Relaxed structures from a DFT study of H on N's site at the threading edge (a-type) dislocation in GaN (P63mc)

They can include metastable forms and reference structures, such as a clean host or a free molecule. Learned potentials proposed many of the starting structures, and made any amorphous part.

The defect in the dipole's cell (Ga340HN339), relaxed in r2SCAN:
680
Lattice="27.1054 0 -0.0001 1.511 27.6512 -0.0001 0 0 10.3674" pbc="T T T"
Ga 16.205 1.596 0
Ga 12.829 1.763 -0.001
Ga 2.568 1.945 -0.001
Ga 9.434 1.946 -0.001
Ga 4.13 4.743 0.001
Ga 7.874 4.752 0.001
Ga 17.977 9.806 0.002
Ga 21.076 9.779 0.002
Ga 14.914 9.937 0.002
Ga 24.166 9.862 0.003
Ga 11.898 10.121 0.001
Ga 27.195 10.058 0.002
Ga 19.518 12.549 0.004
Ga 22.577 12.577 0.004
Ga 16.495 12.689 0.002
Ga 25.584 12.779 0.002
Ga 13.499 12.886 0.001
Ga 1.441 13.066 0
Ga 10.525 13.116 0.001
Ga 4.45 13.268 0
Ga 7.513 13.283 0.001
Ga 21.034 15.27 0.003
Ga 18.047 15.421 0.003
Ga 24.012 15.485 0.003
Ga 15.071 15.653 0.002
Ga 26.975 15.779 0.003
Ga 12.074 15.853 0.004
Ga 2.891 15.977 0.004
Ga 9.042 16.009 0.004
Ga 5.965 16.054 0.003
Ga 19.639 18.098 0.003
Ga 22.407 18.134 0.007
Ga 16.718 18.405 0.003
Ga 25.322 18.493 0.009
Ga 13.687 18.593 0.005
Ga 1.268 18.688 0.005
Ga 10.614 18.739 0.004
Ga 4.374 18.796 0.004
Ga 7.501 18.812 0.004
Ga 18.821 21.099 0.008
Ga 23.21 21.15 0.019
Ga 15.55 21.274 0.002
Ga 26.508 21.341 0.003
Ga 12.323 21.44 0.001
Ga 2.658 21.491 0.001
Ga 9.11 21.538 0.001
Ga 5.891 21.557 0.001
Ga 17.487 23.891 0.002
Ga 24.592 23.937 0.008
Ga 27.97 24.109 0
Ga 4.207 24.247 -0.001
Ga 10.799 24.226 -0.001
Ga 7.507 24.286 0
Ga 19.359 26.47 0.018
Ga 15.942 26.656 0.004
Ga 12.554 26.837 0.001
Ga 2.461 26.853 0
Ga 5.844 26.999 -0.001
Ga 9.179 26.994 -0.001
H 20.08 23.351 1.777
N 17.98 9.816 1.947
N 21.079 9.786 1.947
N 14.909 9.947 1.949
N 24.171 9.871 1.946
N 11.881 10.134 1.946
N 27.212 10.069 1.944
N 3.038 10.384 1.925
N 8.946 10.413 1.926
N 5.991 10.651 1.902
N 19.525 12.567 1.939
N 22.57 12.597 1.939
N 16.501 12.699 1.943
N 25.577 12.793 1.941
N 13.505 12.902 1.946
N 1.434 13.077 1.939
N 10.531 13.126 1.94
N 4.437 13.296 1.931
N 7.526 13.311 1.931
N 21.033 15.313 1.924
N 18.041 15.427 1.935
N 24.013 15.5 1.935
N 15.07 15.663 1.945
N 26.968 15.797 1.943
N 12.079 15.867 1.945
N 2.883 15.993 1.941
N 9.052 16.025 1.942
N 5.966 16.067 1.942
N 19.562 18.119 1.916
N 22.473 18.181 1.92
N 16.659 18.399 1.939
N 25.358 18.522 1.943
N 13.663 18.603 1.947
N 1.284 18.699 1.945
N 10.61 18.749 1.948
N 4.38 18.801 1.947
N 7.503 18.818 1.948
N 18.471 21.067 1.925
N 23.466 21.249 1.944
N 19.54 1.524 1.962
N 16.22 1.556 1.966
N 22.893 1.608 1.962
N 12.828 1.74 1.964
N 26.277 1.751 1.962
N 2.575 1.924 1.966
N 9.429 1.926 1.967
N 6.004 2.094 1.974
N 17.892 4.272 1.959
N 21.173 4.268 1.959
N 14.603 4.356 1.962
N 24.49 4.355 1.959
N 0.745 4.512 1.963
N 11.253 4.529 1.964
N 4.178 4.717 1.972
N 7.826 4.726 1.973
N 19.529 7.01 1.954
N 22.738 7.039 1.954
N 16.33 7.068 1.955
N 13.13 7.201 1.956
N 25.963 7.16 1.955
N 2.099 7.374 1.953
N 9.899 7.406 1.954
N 5.215 7.801 1.952
N 6.784 7.807 1.952
N 15.435 21.28 1.952
N 12.286 21.442 1.953
N 26.595 21.351 1.951
N 2.685 21.486 1.954
N 9.101 21.536 1.954
N 5.897 21.552 1.954
N 17.333 23.881 1.959
N 24.704 23.951 1.957
N 14.074 24.065 1.957
N 28.005 24.098 1.959
N 4.215 24.231 1.96
N 10.787 24.214 1.959
N 7.506 24.273 1.96
N 19.415 26.374 1.979
N 22.827 26.538 1.955
N 15.941 26.632 1.966
N 26.2 26.676 1.96
N 2.469 26.831 1.962
N 12.551 26.817 1.964
N 5.842 26.977 1.966
N 9.182 26.973 1.966
Ga 19.881 19.95 2.5
Ga 22.12 20.031 2.496
Ga 17.89 0.616 2.586
Ga 21.233 0.711 2.592
Ga 14.484 0.818 2.591
Ga 24.618 0.855 2.591
Ga 0.908 1.016 2.593
Ga 11.09 1.004 2.593
Ga 4.319 1.179 2.591
Ga 7.686 1.176 2.591
Ga 16.236 3.414 2.59
Ga 19.529 3.375 2.59
Ga 22.85 3.446 2.591
Ga 12.892 3.581 2.591
Ga 26.203 3.585 2.592
Ga 2.495 3.763 2.596
Ga 9.507 3.768 2.596
Ga 6.003 3.972 2.597
Ga 17.916 6.117 2.592
Ga 21.141 6.111 2.592
Ga 14.697 6.204 2.591
Ga 24.383 6.193 2.592
Ga 0.537 6.347 2.591
Ga 11.457 6.371 2.591
Ga 3.823 6.54 2.593
Ga 8.18 6.553 2.593
Ga 19.523 8.85 2.595
Ga 16.406 8.911 2.596
Ga 22.652 8.877 2.595
Ga 13.328 9.047 2.596
Ga 25.759 8.995 2.597
Ga 1.701 9.199 2.597
Ga 10.293 9.239 2.597
Ga 4.612 9.557 2.59
Ga 7.379 9.569 2.59
Ga 17.981 11.648 2.596
Ga 21.058 11.616 2.595
Ga 24.129 11.704 2.595
Ga 14.945 11.79 2.595
Ga 27.147 11.911 2.594
Ga 11.943 11.985 2.594
Ga 3.004 12.204 2.593
Ga 8.97 12.234 2.593
Ga 5.986 12.406 2.593
Ga 19.512 14.385 2.593
Ga 22.57 14.415 2.593
Ga 16.495 14.531 2.594
Ga 25.572 14.626 2.592
Ga 13.513 14.748 2.594
Ga 1.431 14.908 2.593
Ga 10.521 14.958 2.594
Ga 4.442 15.099 2.596
Ga 7.502 15.115 2.596
Ga 21.035 17.114 2.579
Ga 18.05 17.244 2.59
Ga 23.998 17.323 2.589
Ga 15.103 17.503 2.594
Ga 26.928 17.633 2.594
Ga 12.096 17.703 2.594
Ga 2.858 17.814 2.595
Ga 9.041 17.848 2.595
Ga 5.947 17.887 2.595
Ga 16.901 20.206 2.594
Ga 25.076 20.346 2.587
Ga 13.815 20.433 2.589
Ga 1.124 20.52 2.589
Ga 4.309 20.627 2.591
Ga 7.496 20.646 2.592
Ga 10.671 20.579 2.591
Ga 18.842 22.834 2.607
Ga 15.655 23.105 2.591
Ga 23.006 23.112 2.574
Ga 26.385 23.17 2.59
Ga 2.589 23.316 2.589
Ga 12.395 23.274 2.589
Ga 5.87 23.385 2.59
Ga 9.133 23.37 2.59
Ga 21.265 25.443 2.569
Ga 17.602 25.696 2.587
Ga 24.552 25.773 2.583
Ga 14.199 25.895 2.59
Ga 27.922 25.928 2.59
Ga 4.184 26.071 2.59
Ga 7.511 26.115 2.59
Ga 10.834 26.054 2.59
N 17.92 6.121 4.546
N 21.135 6.115 4.545
N 14.719 6.206 4.545
N 24.356 6.192 4.544
N 0.453 6.335 4.541
N 11.54 6.359 4.542
N 3.564 6.496 4.522
N 8.441 6.509 4.522
N 19.52 8.843 4.54
N 16.408 8.9 4.539
N 22.646 8.869 4.539
N 13.345 9.032 4.538
N 25.743 8.98 4.537
N 1.662 9.177 4.532
N 10.334 9.216 4.534
N 4.539 9.542 4.503
N 7.454 9.553 4.503
N 17.97 11.63 4.535
N 21.057 11.6 4.534
N 24.138 11.684 4.533
N 14.938 11.774 4.537
N 27.153 11.893 4.534
N 11.94 11.967 4.537
N 3 12.198 4.524
N 8.976 12.228 4.526
N 5.986 12.37 4.513
N 19.498 14.353 4.525
N 22.585 14.382 4.524
N 16.489 14.521 4.533
N 25.583 14.61 4.531
N 13.508 14.733 4.539
N 1.438 14.896 4.533
N 10.515 14.948 4.535
N 4.448 15.083 4.53
N 7.494 15.098 4.53
N 21.034 17.025 4.496
N 18.075 17.242 4.52
N 23.982 17.306 4.518
N 15.131 17.502 4.54
N 26.916 17.619 4.537
N 12.105 17.695 4.541
N 2.853 17.807 4.538
N 9.039 17.84 4.539
N 5.944 17.882 4.538
N 20.227 19.862 4.543
N 21.8 19.889 4.539
N 17.095 20.232 4.549
N 24.939 20.316 4.544
N 13.878 20.436 4.549
N 28.183 20.523 4.548
N 4.294 20.632 4.546
N 10.688 20.58 4.547
N 7.496 20.65 4.546
N 17.864 0.677 4.553
N 21.217 0.703 4.56
N 14.481 0.843 4.555
N 24.605 0.866 4.555
N 0.902 1.039 4.557
N 11.091 1.026 4.557
N 4.322 1.21 4.562
N 7.682 1.206 4.562
N 16.231 3.44 4.551
N 19.53 3.39 4.552
N 22.842 3.452 4.552
N 12.899 3.596 4.553
N 26.19 3.598 4.553
N 2.479 3.775 4.56
N 9.52 3.779 4.561
N 6.003 4.031 4.573
N 19.149 22.92 4.557
N 22.893 22.968 4.581
N 15.746 23.116 4.562
N 26.326 23.176 4.56
N 2.57 23.332 4.553
N 12.421 23.285 4.555
N 5.866 23.4 4.552
N 9.139 23.382 4.552
N 21.065 25.559 4.555
N 17.605 25.728 4.555
N 24.502 25.766 4.555
N 14.205 25.914 4.556
N 27.905 25.947 4.555
N 4.182 26.095 4.556
N 7.51 26.135 4.555
N 10.834 26.076 4.557
Ga 4.887 7.719 5.087
Ga 7.113 7.728 5.088
Ga 19.533 1.546 5.18
Ga 16.205 1.596 5.178
Ga 22.879 1.613 5.182
Ga 12.829 1.763 5.182
Ga 26.265 1.768 5.183
Ga 2.567 1.944 5.183
Ga 9.434 1.946 5.183
Ga 6.003 2.126 5.181
Ga 17.892 4.285 5.18
Ga 21.171 4.282 5.18
Ga 14.605 4.374 5.178
Ga 24.477 4.365 5.18
Ga 0.722 4.521 5.178
Ga 11.272 4.539 5.177
Ga 4.13 4.743 5.185
Ga 7.874 4.752 5.185
Ga 19.528 7.013 5.182
Ga 22.724 7.042 5.182
Ga 16.341 7.069 5.181
Ga 13.175 7.201 5.179
Ga 25.916 7.158 5.18
Ga 1.95 7.363 5.18
Ga 10.048 7.395 5.18
Ga 17.977 9.806 5.186
Ga 21.076 9.778 5.186
Ga 14.914 9.937 5.185
Ga 24.166 9.861 5.186
Ga 11.898 10.121 5.185
Ga 27.195 10.058 5.185
Ga 3.014 10.382 5.18
Ga 8.971 10.41 5.18
Ga 5.992 10.575 5.169
Ga 19.518 12.548 5.187
Ga 22.577 12.577 5.187
Ga 16.495 12.688 5.186
Ga 25.584 12.779 5.185
Ga 13.499 12.886 5.186
Ga 1.441 13.066 5.184
Ga 10.525 13.116 5.185
Ga 4.45 13.268 5.184
Ga 7.513 13.283 5.184
Ga 21.034 15.268 5.186
Ga 18.047 15.42 5.186
Ga 24.012 15.484 5.185
Ga 15.07 15.652 5.187
Ga 26.975 15.778 5.186
Ga 12.073 15.853 5.188
Ga 2.891 15.977 5.187
Ga 9.042 16.008 5.188
Ga 5.965 16.054 5.187
Ga 19.638 18.096 5.184
Ga 22.406 18.132 5.181
Ga 16.715 18.401 5.194
Ga 25.322 18.49 5.19
Ga 13.686 18.593 5.19
Ga 1.268 18.688 5.189
Ga 10.613 18.739 5.189
Ga 4.374 18.795 5.188
Ga 7.501 18.812 5.188
Ga 18.816 21.095 5.185
Ga 23.216 21.145 5.175
Ga 15.546 21.273 5.186
Ga 26.507 21.339 5.184
Ga 12.321 21.44 5.186
Ga 2.658 21.491 5.185
Ga 9.109 21.539 5.186
Ga 5.89 21.557 5.185
Ga 21.045 23.685 5.17
Ga 17.491 23.89 5.195
Ga 24.576 23.925 5.191
Ga 14.121 24.073 5.188
Ga 27.969 24.109 5.186
Ga 4.206 24.247 5.184
Ga 10.799 24.226 5.185
Ga 7.506 24.286 5.184
Ga 19.362 26.469 5.158
Ga 22.752 26.496 5.177
Ga 15.942 26.655 5.182
Ga 26.167 26.679 5.184
Ga 12.554 26.837 5.184
Ga 2.459 26.852 5.184
Ga 5.843 26.999 5.183
Ga 9.179 26.994 5.183
N 19.531 1.526 7.145
N 16.206 1.575 7.146
N 22.873 1.581 7.147
N 12.826 1.74 7.147
N 26.266 1.738 7.147
N 17.891 4.273 7.143
N 21.172 4.265 7.142
N 24.483 4.345 7.144
N 14.598 4.362 7.144
N 0.741 4.507 7.147
N 11.252 4.529 7.148
N 19.529 7.009 7.138
N 22.738 7.037 7.138
N 16.33 7.069 7.139
N 13.128 7.204 7.14
N 25.961 7.155 7.139
N 2.098 7.371 7.136
N 9.898 7.407 7.138
N 5.215 7.8 7.136
N 6.784 7.806 7.136
N 17.98 9.815 7.131
N 21.079 9.784 7.13
N 14.909 9.948 7.132
N 24.171 9.869 7.13
N 11.881 10.136 7.13
N 27.212 10.066 7.128
N 3.038 10.383 7.109
N 8.946 10.413 7.109
N 5.991 10.651 7.085
N 19.525 12.564 7.123
N 22.571 12.592 7.122
N 16.502 12.7 7.127
N 25.579 12.789 7.125
N 13.507 12.906 7.13
N 1.434 13.075 7.122
N 10.532 13.128 7.124
N 4.438 13.296 7.115
N 7.526 13.311 7.115
N 21.032 15.303 7.107
N 18.041 15.428 7.119
N 24.016 15.488 7.118
N 15.076 15.674 7.13
N 26.97 15.792 7.127
N 12.082 15.871 7.129
N 2.883 15.993 7.125
N 9.054 16.026 7.126
N 5.967 16.068 7.126
N 19.563 18.112 7.098
N 22.478 18.143 7.095
N 16.679 18.428 7.129
N 25.36 18.508 7.126
N 13.673 18.611 7.131
N 1.283 18.7 7.129
N 4.38 18.802 7.131
N 7.505 18.819 7.132
N 10.614 18.751 7.132
N 18.566 21.141 7.113
N 23.465 21.176 7.112
N 15.47 21.289 7.135
N 26.583 21.345 7.134
N 12.302 21.442 7.138
N 2.681 21.486 7.137
N 9.107 21.536 7.138
N 5.897 21.552 7.138
N 14.121 24.06 7.147
N 27.972 24.089 7.145
N 4.207 24.229 7.144
N 10.801 24.211 7.145
N 7.507 24.272 7.145
N 19.36 26.446 7.142
N 15.943 26.629 7.148
N 26.161 26.647 7.147
N 2.458 26.824 7.147
N 12.555 26.813 7.148
N 5.839 26.974 7.15
N 2.572 1.92 7.15
N 9.429 1.924 7.151
N 6.003 2.092 7.157
N 4.176 4.715 7.156
N 7.826 4.726 7.157
N 21.026 23.631 7.158
N 17.492 23.879 7.156
N 24.578 23.907 7.156
N 22.731 26.461 7.15
N 9.183 26.971 7.15
Ga 19.904 19.936 7.684
Ga 22.132 19.966 7.683
Ga 21.043 25.546 7.747
Ga 17.863 0.659 7.773
Ga 21.208 0.678 7.769
Ga 14.48 0.82 7.774
Ga 24.603 0.835 7.774
Ga 0.902 1.01 7.777
Ga 11.091 1.002 7.777
Ga 4.317 1.177 7.774
Ga 7.686 1.175 7.774
Ga 16.229 3.426 7.774
Ga 19.53 3.376 7.774
Ga 22.842 3.43 7.774
Ga 12.891 3.582 7.775
Ga 26.197 3.577 7.775
Ga 2.493 3.76 7.78
Ga 9.506 3.768 7.78
Ga 6.003 3.971 7.781
Ga 17.916 6.118 7.776
Ga 21.141 6.109 7.776
Ga 14.694 6.207 7.775
Ga 24.38 6.186 7.775
Ga 0.535 6.343 7.775
Ga 11.456 6.371 7.775
Ga 3.822 6.538 7.777
Ga 8.18 6.552 7.777
Ga 19.523 8.849 7.779
Ga 16.406 8.911 7.78
Ga 22.652 8.875 7.779
Ga 13.328 9.048 7.78
Ga 25.759 8.992 7.78
Ga 1.701 9.196 7.781
Ga 10.294 9.24 7.781
Ga 4.612 9.557 7.774
Ga 7.38 9.569 7.774
Ga 17.98 11.647 7.78
Ga 21.058 11.614 7.779
Ga 24.13 11.701 7.779
Ga 14.945 11.791 7.779
Ga 27.149 11.908 7.777
Ga 11.944 11.988 7.777
Ga 3.005 12.203 7.777
Ga 8.971 12.235 7.777
Ga 5.986 12.406 7.777
Ga 19.51 14.381 7.777
Ga 22.571 14.409 7.777
Ga 16.495 14.533 7.777
Ga 25.576 14.62 7.776
Ga 13.517 14.754 7.777
Ga 1.433 14.906 7.777
Ga 10.524 14.96 7.778
Ga 4.443 15.099 7.779
Ga 7.503 15.116 7.779
Ga 21.032 17.1 7.763
Ga 18.051 17.245 7.774
Ga 24.005 17.305 7.774
Ga 15.117 17.519 7.778
Ga 26.932 17.628 7.778
Ga 12.104 17.708 7.778
Ga 2.858 17.815 7.779
Ga 9.045 17.85 7.778
Ga 5.948 17.888 7.778
Ga 16.959 20.25 7.771
Ga 25.081 20.322 7.776
Ga 13.84 20.442 7.773
Ga 1.12 20.522 7.773
Ga 4.307 20.629 7.775
Ga 7.499 20.647 7.775
Ga 10.68 20.581 7.774
Ga 19.136 22.9 7.755
Ga 22.924 22.934 7.751
Ga 15.739 23.108 7.768
Ga 26.338 23.161 7.768
Ga 2.574 23.315 7.772
Ga 12.42 23.273 7.772
Ga 5.868 23.385 7.774
Ga 9.14 23.37 7.774
Ga 17.602 25.713 7.775
Ga 24.497 25.739 7.771
Ga 14.205 25.893 7.775
Ga 27.904 25.92 7.774
Ga 4.179 26.068 7.774
Ga 7.511 26.114 7.774
Ga 10.837 26.052 7.774
N 17.864 0.675 9.744
N 21.216 0.706 9.733
N 14.481 0.843 9.738
N 24.605 0.867 9.736
N 0.901 1.039 9.74
N 11.092 1.026 9.741
N 4.322 1.21 9.745
N 7.682 1.206 9.745
N 16.23 3.439 9.737
N 19.53 3.391 9.736
N 22.842 3.453 9.734
N 12.899 3.596 9.736
N 26.19 3.598 9.735
N 2.479 3.775 9.744
N 9.52 3.779 9.744
N 17.92 6.121 9.729
N 21.135 6.115 9.729
N 14.719 6.206 9.729
N 24.356 6.193 9.727
N 0.453 6.335 9.724
N 11.54 6.358 9.726
N 3.564 6.497 9.705
N 8.441 6.509 9.706
N 19.52 8.843 9.723
N 16.408 8.9 9.723
N 22.646 8.869 9.722
N 13.345 9.032 9.722
N 25.743 8.981 9.72
N 1.662 9.177 9.716
N 10.334 9.216 9.718
N 4.539 9.542 9.686
N 7.454 9.553 9.687
N 17.97 11.631 9.719
N 21.057 11.6 9.718
N 24.138 11.685 9.717
N 14.938 11.775 9.721
N 27.153 11.893 9.718
N 11.94 11.967 9.721
N 3 12.198 9.708
N 8.976 12.228 9.709
N 5.986 12.37 9.697
N 19.499 14.354 9.709
N 22.585 14.382 9.709
N 16.49 14.521 9.716
N 25.583 14.611 9.715
N 13.509 14.734 9.721
N 1.438 14.896 9.716
N 10.516 14.948 9.718
N 4.448 15.083 9.713
N 7.495 15.099 9.714
N 21.036 17.027 9.682
N 18.078 17.244 9.703
N 23.982 17.307 9.704
N 15.133 17.504 9.721
N 26.915 17.621 9.721
N 12.107 17.696 9.724
N 2.852 17.808 9.722
N 9.04 17.84 9.723
N 5.944 17.882 9.722
N 20.233 19.866 9.735
N 21.805 19.89 9.733
N 17.107 20.241 9.724
N 24.933 20.322 9.734
N 13.883 20.438 9.732
N 28.182 20.525 9.731
N 4.294 20.633 9.73
N 10.69 20.581 9.73
N 7.497 20.65 9.73
N 19.2 22.93 9.729
N 22.866 22.97 9.739
N 15.758 23.115 9.733
N 26.321 23.176 9.732
N 2.569 23.332 9.735
N 12.424 23.285 9.735
N 5.866 23.4 9.734
N 9.139 23.382 9.735
N 17.609 25.73 9.746
N 24.5 25.768 9.733
N 14.207 25.914 9.74
N 27.905 25.947 9.737
N 4.182 26.095 9.739
N 7.511 26.135 9.739
N 10.834 26.076 9.74
N 6.003 4.031 9.757
N 21.056 25.576 9.75
Ga 21.04 23.691 10.249
Ga 4.887 7.719 10.271
Ga 7.113 7.728 10.271
Ga 19.535 1.547 10.364
Ga 22.88 1.616 10.365
Ga 26.266 1.769 10.366
Ga 6.003 2.126 10.364
Ga 17.892 4.286 10.364
Ga 21.171 4.282 10.365
Ga 14.605 4.374 10.364
Ga 24.477 4.366 10.363
Ga 0.722 4.522 10.361
Ga 11.272 4.539 10.361
Ga 19.528 7.014 10.366
Ga 22.724 7.042 10.365
Ga 16.341 7.069 10.365
Ga 13.175 7.201 10.363
Ga 25.916 7.159 10.363
Ga 1.95 7.363 10.364
Ga 10.048 7.395 10.364
Ga 3.014 10.383 10.364
Ga 8.971 10.41 10.364
Ga 5.992 10.575 10.352
Ga 14.123 24.072 10.364
Ga 22.765 26.511 10.365
Ga 26.172 26.684 10.366
